Relaxed point defects in Al2MgGeAs4 (I-4)

Each is one defect in a periodic cell, named by the atoms that it adds and removes. Nearby atoms may have rearranged, and its site needn't be the most stable one. Unless it was free, the lattice is the bulk crystal's, which may come from another functional.

One interstitial H atom (Al8As16Ge4HMg4), relaxed in r2SCAN+rVV10 with the lattice free:
33
Lattice="5.7858 5.8014 0.0639 5.7193 -5.735 -0.0087 0.0444 17.2319 -11.4262" pbc="T T T"
Mg 2.855 14.383 -11.409
As 10.155 15.818 -10.014
As 4.332 15.897 -9.956
As 7.117 18.621 -10.001
As 7.123 12.888 -9.948
Ge 2.755 11.303 -8.762
Al 5.72 8.567 -8.595
Al 5.819 14.489 -8.558
Ge 8.598 11.528 -8.54
H 3.631 12.418 -7.794
As 4.205 7.192 -7.191
As 1.483 10.004 -7.168
As 7.223 10.01 -7.179
As 4.626 13.348 -6.813
Mg 5.76 5.806 -5.71
Al 2.885 8.62 -5.709
Al 8.669 8.825 -5.584
Mg 5.892 11.522 -5.586
As 7.239 7.339 -4.257
As 4.29 10.029 -4.26
As 4.267 4.392 -4.171
As 1.516 7.285 -4.18
Al 8.615 5.805 -2.871
Ge 5.724 2.935 -2.833
Ge 5.766 8.688 -2.815
Al 2.888 5.836 -2.725
As 4.308 1.41 -1.524
As 7.063 -1.376 -1.448
As 10.127 1.51 -1.368
As 7.132 4.409 -1.437
Al 5.656 0.035 -0.033
Mg 2.847 2.852 -0.011
Al 5.777 5.805 0.052
